Relaxed point defects in Ba3H2As4O14 (C2/c)

Each is one defect in a periodic cell, named by the atoms that it adds and removes. Nearby atoms may have rearranged, and its site needn't be the most stable one. Unless it was free, the lattice is the bulk crystal's, which may come from another functional.

O in place of one As atom (As23Ba18H12O85, charge -3), loosely relaxed in r2SCAN:
138
Lattice="-12.057 0 0.0506 -6.0285 12.5416 0.0253 4.0553 0 -13.8091" pbc="T T T"
O -6.502 2.005 -13.659
O -0.457 6.264 -13.586
O -6.484 10.36 -13.648
O 2.734 1.987 -13.252
As -7.978 6.403 -13.301
O -9.292 10.336 -13.26
As -1.979 2.223 -13.25
O -3.27 6.181 -13.23
As -1.938 10.619 -13.244
Ba 1.043 4.103 -13.008
Ba -4.952 8.274 -13.045
Ba -10.977 12.453 -13.025
O -2.004 0.676 -12.272
O -7.97 4.853 -12.337
O -7.714 7.686 -12.254
O -1.936 9.049 -12.305
O -1.762 3.507 -12.2
O -13.685 11.863 -12.114
O 0.744 0.245 -11.864
O -5.231 4.503 -11.828
O -11.26 8.705 -11.762
As -0.742 0.268 -11.113
As -6.745 4.462 -11.137
As -12.768 8.637 -11.072
O -5.123 1.516 -10.766
O -4.968 9.806 -10.698
H -5.928 2.149 -10.648
O -11.225 5.397 -10.623
H -5.716 10.441 -10.557
O 1.173 2.931 -10.429
O -7.192 3.008 -10.438
H -11.837 6.134 -10.409
O -4.949 7.145 -10.413
Ba -2.931 5.105 -10.289
O -1.214 7.266 -10.329
Ba -8.902 9.268 -10.318
O -7.216 11.392 -10.323
Ba -9.09 0.755 -10.189
H 0.218 2.199 -10.185
O -10.74 11.453 -10.235
H -5.987 6.398 -10.141
H -12.074 10.52 -9.995
O -0.714 1.498 -9.932
O -6.831 5.681 -9.935
O -12.858 9.901 -9.88
As -5.184 0.327 -9.499
As -5.09 8.557 -9.433
As -11.202 4.201 -9.231
O -6.66 8.702 -8.856
O -6.698 0.371 -8.829
O -0.733 4.453 -8.797
O -4.298 3.559 -8.506
O -9.867 5.105 -8.477
O -10.282 7.891 -8.53
O -3.85 8.678 -8.365
O -3.963 0.773 -8.339
O -4.441 12.027 -8.21
O -8.761 2.013 -7.882
O -11.015 2.865 -7.792
Ba -7.254 4.199 -7.602
Ba -7.002 12.527 -7.576
As -10.051 6.605 -7.48
Ba -13.319 8.44 -7.549
As -3.993 2.355 -7.389
O -8.705 10.452 -7.371
O -2.681 6.085 -7.35
O -9.727 2.735 -7.111
O -11.552 10.482 -7.037
O -5.523 6.135 -6.935
O -2.457 2.19 -6.75
O -8.575 6.472 -6.707
O -14.548 10.581 -6.718
As -3.982 11.377 -6.701
O -11.401 6.489 -6.485
As -10.045 10.292 -6.362
O -5.269 2.259 -6.301
As -3.989 6.01 -6.306
Ba -7.087 0.26 -6.159
Ba -6.866 8.45 -6.184
Ba -0.847 4.299 -6.132
O -5.35 10.561 -6.099
O -9.726 0.039 -5.478
O -4.028 7.591 -5.359
O -10.094 11.852 -5.36
O -9.767 9.062 -5.258
O -3.706 4.802 -5.174
O -7.669 3.565 -5.015
O -10.614 3.981 -4.852
O -7.355 12.278 -4.882
O -13.346 7.907 -4.826
As -9.107 3.876 -4.205
As -2.802 8.016 -4.205
As -8.868 12.266 -4.209
O -1.216 2.681 -3.872
O -13.14 11.031 -3.878
O -7.142 6.811 -3.848
H -13.906 10.39 -3.779
H -1.984 2.049 -3.733
H -7.941 6.027 -3.596
Ba -5.126 3.268 -3.465
Ba -10.964 7.312 -3.497
O -6.828 1.108 -3.352
O -3.32 1.117 -3.438
O -15.27 9.459 -3.417
Ba -5.055 11.611 -3.409
O -12.938 5.326 -3.253
O -6.828 9.476 -3.346
O -8.916 5.295 -3.238
H -8.345 2.035 -3.09
H -8.149 10.38 -3.119
O -9.142 2.604 -2.959
H -2.172 6.183 -3.04
O -8.906 11.038 -2.97
O -2.942 6.837 -2.93
As -1.289 3.867 -2.601
As -7.245 8.016 -2.634
As -13.261 12.206 -2.6
O -2.796 3.756 -1.915
O -8.75 7.983 -1.926
O -14.757 12.086 -1.894
O -0.358 0.639 -1.607
O -12.341 8.961 -1.604
O -6.249 4.805 -1.525
O -12.005 11.775 -1.466
O -12.085 3.444 -1.424
O -6.009 7.637 -1.441
Ba -3.052 0.041 -0.684
Ba -9.028 4.195 -0.651
O -10.742 6.3 -0.564
Ba -15.088 8.407 -0.619
As -12.098 1.878 -0.47
O -4.725 2.124 -0.486
As -6.018 6.086 -0.47
As -12.052 10.202 -0.515
O -16.77 10.523 -0.471
O -7.532 2.034 -0.153
O -13.563 6.241 -0.137
O -7.522 10.474 -0.079

O in place of one As atom (As23Ba18H12O85, charge +2, atomic moments summing to 0.8 μB), loosely relaxed in r2SCAN:
138
Lattice="-12.057 0 0.0506 -6.0285 12.5416 0.0253 4.0553 0 -13.8091" pbc="T T T"
O -6.387 1.99 -13.695
O -6.451 10.363 -13.59
O -0.427 6.256 -13.527
As -1.894 2.295 -13.437
O 2.857 2.009 -13.253
O -3.278 6.059 -13.282
As -7.994 6.485 -13.332
As -2.019 10.582 -13.324
Ba 1.167 4.126 -13.091
Ba -4.927 8.232 -13.109
O -9.275 10.327 -13.107
Ba -11.068 12.346 -12.924
O -2.083 0.8 -12.432
O -1.821 3.585 -12.395
O -8.04 4.925 -12.351
O -7.695 7.733 -12.257
O -2.075 9.063 -12.308
O -13.831 11.863 -12.214
O 0.646 0.509 -11.897
O -5.297 4.566 -11.911
O -11.375 8.877 -11.782
As -0.862 0.401 -11.218
As -6.8 4.519 -11.203
As -12.878 8.707 -11.099
O -5.143 9.924 -10.852
O -11.145 5.714 -10.764
H -5.915 10.552 -10.756
O -5.118 1.553 -10.737
H -5.871 2.213 -10.636
H -11.909 6.361 -10.649
Ba -9.068 0.923 -10.441
O -7.241 3.116 -10.407
O -1.204 7.259 -10.41
O -7.316 11.515 -10.448
O 1.206 3.08 -10.311
Ba -3.029 5.104 -10.322
O -4.79 7.304 -10.328
Ba -9.042 9.306 -10.304
O -10.914 11.475 -10.174
H -0.194 2.226 -10.07
H -6.108 6.397 -10.1
O -0.991 1.613 -9.974
O -6.858 5.732 -9.956
H -12.258 10.547 -9.931
O -13.034 9.911 -9.849
As -5.22 8.738 -9.572
As -5.292 0.376 -9.46
As -11.256 4.517 -9.504
O -0.715 4.602 -8.885
O -6.72 8.805 -8.872
O -6.829 0.526 -8.841
O -10.389 7.735 -8.483
O -3.96 9.159 -8.455
O -4.244 11.988 -8.462
O -4.377 3.548 -8.404
O -10.014 4.923 -8.358
O -4.113 0.749 -8.237
Ba -7.121 4.189 -7.677
Ba -13.135 8.293 -7.588
Ba -7.086 12.512 -7.588
O -2.789 6.179 -7.469
O -8.785 10.404 -7.485
As -10.067 6.499 -7.401
As -4.026 10.685 -7.425
As -4.099 2.323 -7.293
O -11.608 10.449 -7.068
O 0.5 2.086 -6.973
O -8.734 2.257 -6.918
O -5.59 6.209 -6.935
O -8.528 6.353 -6.778
O -14.586 10.481 -6.667
O -2.579 2.132 -6.639
As -10.081 10.268 -6.426
O -5.362 10.533 -6.423
As -4.038 6.092 -6.349
O -11.341 6.336 -6.32
Ba -7.053 0.062 -6.207
O -5.389 2.26 -6.2
Ba -1.036 4.275 -6.214
Ba -7.012 8.435 -6.174
As -10.131 1.862 -6.092
O -4.01 7.683 -5.43
O -9.792 9.005 -5.359
O -10.119 11.8 -5.392
O -9.88 0.487 -5.178
O -3.703 4.879 -5.236
O -9.761 4.422 -4.905
O -13.312 7.967 -4.923
O -7.359 12.003 -4.916
O -10.4 3.094 -4.67
O -7.542 3.494 -4.687
As -2.759 8.082 -4.29
As -8.865 12.11 -4.23
O -1.108 2.631 -3.924
O -9.631 5.015 -3.788
H -13.983 10.509 -3.756
O -13.233 11.213 -3.829
H -1.808 1.941 -3.731
O -6.664 6.653 -3.727
O -7.645 3.825 -3.501
O -15.189 9.528 -3.484
O -3.193 0.986 -3.438
Ba -4.703 3.175 -3.415
O -12.768 5.266 -3.396
Ba -11.083 7.559 -3.437
O -6.917 9.337 -3.422
Ba -5.1 11.487 -3.381
H -6.407 5.896 -3.108
H -2.133 6.223 -3.14
H -8.267 10.226 -3.124
O -2.864 6.895 -3.011
O -9.017 10.887 -2.993
O -6.901 1.251 -2.808
As -1.106 3.843 -2.669
As -7.155 7.901 -2.607
As -13.345 12.182 -2.406
O -8.691 7.618 -2.039
O -2.594 3.775 -1.934
H -7.094 1.745 -1.752
O -14.848 12.005 -1.753
O -6.119 4.997 -1.724
O -0.292 0.614 -1.613
O -11.914 3.404 -1.486
O -12.368 8.981 -1.498
O -6.011 7.727 -1.293
O -12.053 11.745 -1.345
Ba -9.113 4.259 -0.753
Ba -9.023 12.534 -0.684
O -7.367 2.12 -0.574
O -4.594 2.189 -0.601
O -10.752 6.332 -0.584
Ba -15.088 8.432 -0.63
As -11.995 1.852 -0.49
O -16.808 10.487 -0.49
As -5.967 6.101 -0.442
As -12.048 10.186 -0.373
O -13.565 6.3 -0.185
O -7.564 10.39 -0.233

O in place of one As atom (As23Ba18H12O85, charge +4, atomic moments summing to 0.8 μB), loosely relaxed in r2SCAN:
138
Lattice="-12.057 0 0.0506 -6.0285 12.5416 0.0253 4.0553 0 -13.8091" pbc="T T T"
O -0.419 6.174 -13.716
O -6.406 2.021 -13.646
O -6.429 10.413 -13.533
As -1.939 2.309 -13.374
As -1.937 10.643 -13.354
O 2.853 2.033 -13.261
As -7.98 6.509 -13.31
O -3.243 6.08 -13.245
Ba -4.878 8.288 -13.07
O -9.265 10.389 -13.052
Ba 1.131 4.125 -13.047
Ba -10.933 12.483 -12.976
O -1.982 0.769 -12.376
O -1.698 3.555 -12.286
O -8.02 4.974 -12.289
O -7.684 7.78 -12.254
O -1.988 9.111 -12.348
O -13.69 11.905 -12.239
O 0.747 0.51 -11.827
O -5.281 4.69 -11.808
O -11.31 8.814 -11.784
As -0.775 0.396 -11.175
As -6.791 4.615 -11.122
As -12.824 8.724 -11.118
O -5.115 10.008 -10.805
O -5.086 1.593 -10.708
O -11.181 5.701 -10.714
H -5.925 10.614 -10.724
Ba -8.884 1.052 -10.61
H -5.809 2.277 -10.572
H -11.93 6.37 -10.6
Ba -2.984 5.13 -10.351
O -1.197 7.294 -10.414
O -7.222 11.505 -10.389
O -7.2 3.191 -10.341
Ba -9.02 9.274 -10.325
O 1.197 3.067 -10.207
O -4.76 7.385 -10.219
O -10.755 11.51 -10.183
H -0.14 2.218 -10.004
H -6.127 6.452 -9.956
H -12.175 10.569 -9.969
O -0.906 1.562 -9.882
O -6.9 5.815 -9.862
O -12.938 9.929 -9.86
As -5.237 0.375 -9.472
As -5.22 8.832 -9.536
As -11.276 4.523 -9.442
O -6.774 0.39 -8.845
O -0.71 4.618 -8.764
O -6.671 8.952 -8.757
O -3.907 9.356 -8.452
O -4.426 3.62 -8.396
O -10.329 7.716 -8.441
O -10.012 4.906 -8.306
O -4.119 0.8 -8.187
O -4.156 12.149 -7.969
Ba -7.172 4.161 -7.654
O -8.679 1.888 -7.557
Ba -13.071 8.235 -7.639
Ba -7.448 12.468 -7.635
O -2.907 6.296 -7.51
As -10.052 6.473 -7.358
O -8.777 10.269 -7.411
As -4.109 2.42 -7.28
As -3.97 10.518 -7.137
O -5.707 6.277 -7.032
O 0.659 1.835 -6.927
O -11.562 10.286 -6.921
As -9.78 0.923 -6.82
O -2.562 2.247 -6.67
O -8.545 6.285 -6.673
O -14.491 10.406 -6.507
As -4.173 6.16 -6.419
O -11.348 6.372 -6.291
As -10.026 10.151 -6.301
O -5.381 2.316 -6.166
O -5.343 10.491 -6.223
O -11.138 2.865 -6.059
Ba -1.25 4.583 -6.106
Ba -7.062 8.385 -6.105
Ba -12.685 12.492 -6.123
O -4.149 7.716 -5.433
O -10.021 11.767 -5.395
O -9.51 0.382 -5.287
O -3.868 4.936 -5.308
O -9.708 8.956 -5.181
O -13.437 7.753 -4.962
O -7.298 12.114 -4.936
O -8.3 3.15 -4.726
O -9.882 4.805 -4.684
As -2.856 7.997 -4.297
As -8.793 12.192 -4.217
O -1.051 2.756 -3.944
H -1.731 2.043 -3.79
H -13.938 10.292 -3.75
O -13.099 10.919 -3.793
O -6.869 6.688 -3.726
O -3.183 1.082 -3.498
O -8.022 3.302 -3.533
O -9.675 5.11 -3.52
O -15.177 9.478 -3.503
O -6.904 9.391 -3.415
O -6.682 0.96 -3.304
Ba -4.729 3.283 -3.335
O -12.809 5.352 -3.299
Ba -11.182 7.657 -3.298
Ba -5.093 11.484 -3.302
H -6.65 5.913 -3.114
H -2.233 6.209 -3.071
H -8.206 10.303 -3.105
H -7.295 1.652 -2.957
O -3.022 6.824 -3.014
O -8.927 10.997 -2.963
As -13.156 3.895 -2.564
As -7.231 7.974 -2.595
As -13.246 12.026 -2.487
O -8.765 7.784 -1.995
O -2.59 3.746 -1.901
O -14.781 12.167 -1.924
O -6.332 5.002 -1.783
O -0.277 0.668 -1.636
O -11.886 3.441 -1.471
O -12.397 9.038 -1.424
O -6.058 7.729 -1.325
O -12.019 11.774 -1.329
Ba -3.01 0.073 -0.687
O -4.693 2.224 -0.629
Ba -9.079 4.246 -0.606
O -10.74 6.362 -0.564
Ba -15.101 8.412 -0.617
O -16.758 10.534 -0.565
As -11.987 1.885 -0.49
As -6.014 6.093 -0.509
O -7.48 2.125 -0.317
As -12.03 10.216 -0.288
O -13.552 6.307 -0.159
O -7.507 10.482 -0.217

O in place of one As atom (As23Ba18H12O85, charge -2, atomic moments summing to 0.9 μB), loosely relaxed in r2SCAN:
138
Lattice="-12.057 0 0.0506 -6.0285 12.5416 0.0253 4.0553 0 -13.8091" pbc="T T T"
O -6.51 2.01 -13.664
O -0.466 6.278 -13.579
O -6.497 10.425 -13.577
O 2.728 1.99 -13.268
As -8.002 6.438 -13.289
As -1.989 2.282 -13.243
O -3.28 6.191 -13.197
O -9.306 10.36 -13.218
As -1.974 10.657 -13.25
Ba 1.065 4.121 -13.11
Ba -4.974 8.3 -13.067
Ba -10.997 12.467 -13.016
O -2.03 0.723 -12.262
O -8.022 4.886 -12.321
O -1.989 9.091 -12.301
O -1.729 3.536 -12.165
O -7.743 7.718 -12.239
O -13.722 11.896 -12.113
O 0.723 0.359 -11.833
O -5.292 4.508 -11.819
O -11.296 8.798 -11.776
As -0.777 0.303 -11.125
As -6.802 4.496 -11.115
As -12.803 8.699 -11.089
O -5.147 1.542 -10.762
O -11.139 5.711 -10.778
O -4.954 9.836 -10.711
H -5.94 2.178 -10.644
H -11.883 6.365 -10.627
H -5.7 10.468 -10.573
O -7.24 3.039 -10.4
O 1.254 3.107 -10.422
O -5.022 7.174 -10.431
O -1.183 7.27 -10.397
Ba -3.024 5.15 -10.308
Ba -8.924 9.288 -10.3
O -7.224 11.445 -10.302
Ba -9.092 0.83 -10.229
H -5.998 6.469 -10.152
O -10.811 11.469 -10.225
H -0.071 2.185 -10.064
H -12.127 10.547 -9.969
O -0.82 1.53 -9.888
O -6.866 5.706 -9.911
O -12.908 9.919 -9.857
As -5.215 0.356 -9.493
As -11.224 4.491 -9.528
As -5.087 8.594 -9.44
O -0.685 4.55 -8.909
O -6.716 0.45 -8.789
O -6.636 8.781 -8.831
O -10.266 7.773 -8.574
O -4.297 3.543 -8.49
O -3.964 0.757 -8.351
O -9.999 4.955 -8.382
O -3.796 8.644 -8.429
O -4.282 11.994 -8.185
O -8.924 2.055 -7.745
O 0.884 2.301 -7.604
Ba -7.115 4.155 -7.606
Ba -13.277 8.362 -7.569
Ba -6.92 12.455 -7.54
As -3.963 2.324 -7.39
O -2.65 6.041 -7.365
As -10.038 6.558 -7.449
O -8.673 10.399 -7.386
O -5.484 6.118 -6.954
O -11.507 10.392 -7.028
O -9.994 2.168 -6.915
O -2.415 2.164 -6.786
O -8.531 6.376 -6.76
O -14.481 10.448 -6.659
As -3.885 11.296 -6.678
O -11.361 6.501 -6.42
As -9.992 10.234 -6.357
O -5.236 2.214 -6.295
As -3.953 5.983 -6.312
Ba -0.784 4.253 -6.189
Ba -6.841 8.41 -6.166
Ba -6.931 0.081 -6.108
O -5.303 10.531 -6.121
O -3.996 7.571 -5.383
O -10.068 11.795 -5.366
O -15.624 12.475 -5.413
O -9.693 9.005 -5.258
O -3.678 4.774 -5.183
O -7.593 3.613 -5.02
O -10.509 3.95 -5.006
O -7.334 12.229 -4.882
O -13.318 7.92 -4.833
As -9.055 3.892 -4.246
As -2.779 8.017 -4.225
As -8.848 12.235 -4.211
O -1.182 2.655 -3.913
H -1.957 2.029 -3.784
O -7.142 6.806 -3.837
O -13.098 10.983 -3.807
H -13.886 10.365 -3.735
H -7.986 6.017 -3.588
O -3.303 1.103 -3.474
Ba -5.13 3.272 -3.462
Ba -10.984 7.359 -3.456
O -6.825 1.09 -3.361
O -15.265 9.449 -3.426
Ba -5.036 11.588 -3.398
O -12.902 5.299 -3.31
O -8.943 5.314 -3.269
O -6.825 9.476 -3.334
H -8.332 2.042 -3.123
H -2.156 6.179 -3.07
H -8.128 10.371 -3.096
O -9.114 2.634 -2.991
O -8.899 11.024 -2.962
O -2.91 6.84 -2.945
As -1.268 3.849 -2.651
As -7.248 8.012 -2.632
As -13.26 12.205 -2.576
O -2.779 3.744 -1.97
O -8.757 7.985 -1.926
O -14.762 12.091 -1.884
O -0.363 0.635 -1.619
O -6.272 4.81 -1.497
O -12.315 8.992 -1.548
O -12.084 3.437 -1.446
O -6.028 7.646 -1.418
O -12.018 11.813 -1.413
Ba -3.073 0.066 -0.699
Ba -9.066 4.215 -0.655
Ba -15.102 8.431 -0.628
As -12.1 1.874 -0.485
O -4.744 2.162 -0.487
O -10.759 6.324 -0.542
As -12.056 10.24 -0.46
O -16.798 10.545 -0.465
As -6.034 6.097 -0.449
O -13.575 6.277 -0.152
O -7.551 2.09 -0.119
O -7.558 10.515 -0.083

Ba in place of one O atom (As24Ba19H12O83, charge +2), loosely relaxed in r2SCAN:
138
Lattice="-12.057 0 0.0506 -6.0285 12.5416 0.0253 4.0553 0 -13.8091" pbc="T T T"
O -3.467 2.055 -13.741
O 2.599 2.12 -13.683
O -0.481 6.38 -13.576
O -6.694 2.04 -13.527
O -6.452 10.411 -13.47
As -2.001 10.618 -13.352
As -1.883 2.266 -13.263
Ba 0.962 4.241 -13.257
O -3.276 6.191 -13.177
As -8.004 6.434 -13.237
O -9.27 10.389 -13.094
Ba -5.01 8.218 -12.998
Ba -10.994 12.467 -12.945
O -1.634 0.654 -12.406
O -1.58 3.506 -12.179
O -8.028 4.915 -12.156
O -7.709 7.702 -12.178
O -2.046 9.202 -12.179
O -13.872 11.928 -12.23
O -5.266 4.827 -11.758
O -11.286 8.841 -11.843
O 1.084 0.234 -11.669
Ba -8.68 1.792 -11.246
As -0.508 0.28 -11.141
As -12.752 8.694 -11.087
As -6.73 4.754 -10.993
O -11.021 5.788 -10.82
H -11.822 6.399 -10.709
O -5.619 1.257 -10.64
O -5.17 9.824 -10.617
O -1.107 7.219 -10.47
H -5.984 10.503 -10.525
H -5.91 2.176 -10.394
O 1.33 3.165 -10.427
O -7.075 11.42 -10.367
Ba -2.903 5.145 -10.339
Ba -8.975 9.235 -10.3
H 0.062 2.187 -10.063
O -7.051 3.36 -10.122
O -4.736 7.252 -10.106
O -10.888 11.396 -10.104
H -11.664 10.688 -9.974
Ba -2.97 11.158 -10.029
O -0.681 1.516 -9.944
O -6.943 5.971 -9.789
H -6.082 6.5 -9.826
O -12.82 9.837 -9.818
As -11.14 4.582 -9.576
As -5.248 8.631 -9.326
As -5.469 0.209 -9.184
O -0.593 4.627 -8.949
O -6.764 8.761 -8.691
O -3.926 0.834 -8.565
O -4.272 3.632 -8.559
O -9.918 4.943 -8.39
O -10.292 7.735 -8.442
O -3.983 9.132 -8.237
O -4.674 11.782 -8.174
Ba -1.184 0.037 -7.613
As -4.008 2.336 -7.53
Ba -7.041 4.2 -7.469
Ba -12.989 8.263 -7.518
O -8.636 1.914 -7.416
O -2.663 6.211 -7.424
As -10.007 6.476 -7.369
O -8.754 10.38 -7.434
O 0.566 2.043 -7.15
O -5.49 6.354 -7.085
O -11.571 10.531 -7.073
As -4.066 10.636 -7.107
O -14.457 10.683 -6.938
O -2.522 2.192 -6.792
O -8.519 6.315 -6.646
O -5.36 2.136 -6.548
As -9.991 1.814 -6.418
As -3.99 6.092 -6.398
As -10.064 10.293 -6.388
Ba -0.918 4.223 -6.293
O -11.32 6.332 -6.337
Ba -7.065 8.428 -6.05
Ba -6.949 0.126 -5.954
O -5.091 10.285 -5.862
O -10.033 3.348 -5.382
O -3.793 4.797 -5.356
O -3.998 7.617 -5.375
O -10.065 11.845 -5.406
O -9.759 0.532 -5.348
O -9.854 9.019 -5.319
O -13.313 8.008 -4.871
O -7.313 12.074 -4.927
O -7.317 3.647 -4.834
As -8.842 3.754 -4.184
As -2.763 8.018 -4.229
As -8.818 12.203 -4.241
O -1.143 2.636 -4.026
H -1.916 2 -3.861
O -7.2 6.804 -3.795
H -7.941 6.128 -3.662
O -13.131 10.978 -3.742
H -13.883 10.315 -3.607
O -3.202 1.097 -3.509
O -12.799 5.284 -3.508
Ba -5.002 3.275 -3.415
O -9.252 5.189 -3.425
Ba -11.04 7.414 -3.406
O -15.223 9.431 -3.377
Ba -4.978 11.545 -3.415
O -6.791 1.059 -3.266
O -6.905 9.449 -3.336
H -2.097 6.154 -3.158
H -8.203 10.351 -3.09
H -8.179 1.938 -3.014
O -2.839 6.806 -2.982
O -8.974 11.003 -2.989
O -8.96 2.562 -2.909
As -1.18 3.865 -2.804
As -7.31 8.026 -2.559
As -13.227 12.171 -2.473
O -2.662 3.853 -2.068
O -8.81 7.917 -1.861
O -14.734 12.075 -1.788
O -0.255 0.578 -1.74
O -11.921 3.418 -1.679
O -6.261 4.848 -1.492
O -6.052 7.68 -1.41
O -12.292 8.976 -1.413
O -11.972 11.776 -1.337
Ba -3.141 0.022 -0.752
As -12.089 1.91 -0.721
Ba -15.032 8.452 -0.66
O -4.747 2.227 -0.639
Ba -9.039 4.218 -0.616
O -10.759 6.261 -0.468
O -16.774 10.527 -0.476
As -6.042 6.136 -0.44
As -12.022 10.232 -0.333
O -7.58 10.431 -0.169
O -13.563 6.275 -0.113

Ba in place of one O atom (As24Ba19H12O83, charge +4), loosely relaxed in r2SCAN:
138
Lattice="-12.057 0 0.0506 -6.0285 12.5416 0.0253 4.0553 0 -13.8091" pbc="T T T"
O -6.385 2.171 -13.75
O -0.408 6.331 -13.495
As -2.024 2.375 -13.409
O -9.318 10.431 -13.254
As -1.923 10.72 -13.344
As -8.017 6.543 -13.243
O 2.804 2.044 -13.082
O -3.22 6.348 -13.11
Ba -4.952 8.436 -13.062
Ba -10.936 12.538 -13.054
Ba 1.053 4.177 -13.005
O -2.089 0.826 -12.414
O -1.802 3.632 -12.321
O -8.035 4.992 -12.261
O -1.952 9.18 -12.342
O -13.682 12.006 -12.252
O -7.742 7.808 -12.179
O 0.656 0.558 -11.875
O -5.282 4.707 -11.765
O -11.278 8.843 -11.739
As -0.868 0.427 -11.231
As -6.802 4.585 -11.112
As -12.806 8.762 -11.101
O -4.981 1.637 -10.816
O -5.043 10.057 -10.768
H -5.769 2.255 -10.722
H -5.85 10.657 -10.684
O -11.02 5.835 -10.568
H -11.843 6.426 -10.521
O -7.271 11.505 -10.486
O -7.192 3.11 -10.424
O -1.154 7.331 -10.375
Ba -9.057 0.887 -10.323
O 1.211 3.117 -10.302
Ba -2.998 5.173 -10.309
O -4.816 7.375 -10.291
Ba -8.986 9.343 -10.292
O -10.822 11.509 -10.318
H -0.254 2.211 -10.006
H -12.185 10.613 -9.978
O -1.026 1.585 -9.933
H -6.173 6.415 -9.937
O -6.89 5.724 -9.793
O -12.931 9.955 -9.829
As -5.14 0.412 -9.586
As -5.178 8.82 -9.54
As -11.224 4.519 -9.445
O -6.649 0.585 -8.904
O -0.657 4.681 -8.794
O -6.664 8.975 -8.823
O -3.917 0.688 -8.375
O -4.163 3.48 -8.37
O -3.922 9.163 -8.378
O -9.93 4.763 -8.251
O -4.251 11.971 -8.221
O -9.241 7.475 -7.955
Ba -6.842 3.798 -7.74
Ba -13.254 8.264 -7.561
Ba -7.091 12.354 -7.638
O -2.839 6.15 -7.451
O -8.732 1.905 -7.386
O -8.748 10.292 -7.359
As -3.931 2.187 -7.323
As -4.024 10.608 -7.266
O 0.449 1.994 -7.22
As -9.919 6.19 -7.198
O -11.527 10.187 -6.963
O -5.645 6.048 -6.909
O -2.446 1.971 -6.607
As -10.123 1.765 -6.483
O -14.585 10.396 -6.51
O -5.272 2.07 -6.312
As -4.081 5.996 -6.332
O -11.324 6.318 -6.338
As -10.01 10.134 -6.271
Ba -12.892 12.42 -6.325
Ba -1.092 4.205 -6.19
Ba -7.058 8.304 -6.238
O -5.34 10.397 -6.242
O -8.617 5.536 -6.105
O -10.252 3.389 -5.456
O -4.101 7.575 -5.384
O -10.1 11.745 -5.365
O -9.939 0.701 -5.179
O -3.697 4.783 -5.237
O -9.693 8.932 -5.144
As -8.904 4.303 -4.877
O -13.376 7.806 -4.899
O -7.327 12.075 -4.909
O -7.567 3.305 -4.776
As -2.819 7.959 -4.266
As -8.842 12.217 -4.248
H -7.331 1.803 -3.974
O -13.343 11.077 -3.909
O -1.045 2.66 -3.751
O -7.03 6.581 -3.775
H -14.086 10.357 -3.764
H -1.827 1.995 -3.686
O -6.72 1.109 -3.58
O -3.166 1.13 -3.519
H -7.669 5.902 -3.464
O -6.96 9.249 -3.481
O -15.228 9.43 -3.481
Ba -5.206 11.148 -3.49
O -9.355 4.944 -3.403
Ba -4.967 3.383 -3.316
O -12.879 5.304 -3.316
Ba -11.104 7.466 -3.276
H -2.198 6.188 -3.061
H -8.372 10.288 -3.136
Ba -10.328 2.08 -2.954
O -2.971 6.82 -2.96
O -8.98 11.05 -2.948
As -13.398 12.277 -2.696
As -7.216 7.868 -2.59
As -1.265 3.928 -2.544
O -14.95 12.515 -2.154
O -2.764 3.793 -1.872
O -8.699 7.659 -1.878
O -12.436 9.134 -1.662
O -0.212 0.81 -1.574
O -12.23 11.969 -1.494
O -6.295 4.926 -1.431
O -5.941 7.675 -1.425
O -12.082 3.546 -1.324
Ba -3.044 0.142 -0.72
O -4.749 2.245 -0.617
Ba -15.096 8.437 -0.603
O -16.76 10.593 -0.58
Ba -8.928 4.545 -0.518
O -10.779 6.457 -0.505
As -12.116 10.332 -0.542
O -7.565 2.201 -0.363
As -12.059 1.97 -0.309
As -5.976 6.176 -0.35
O -7.502 10.563 -0.195
O -13.575 6.328 -0.12
O -10.566 10.528 0.014
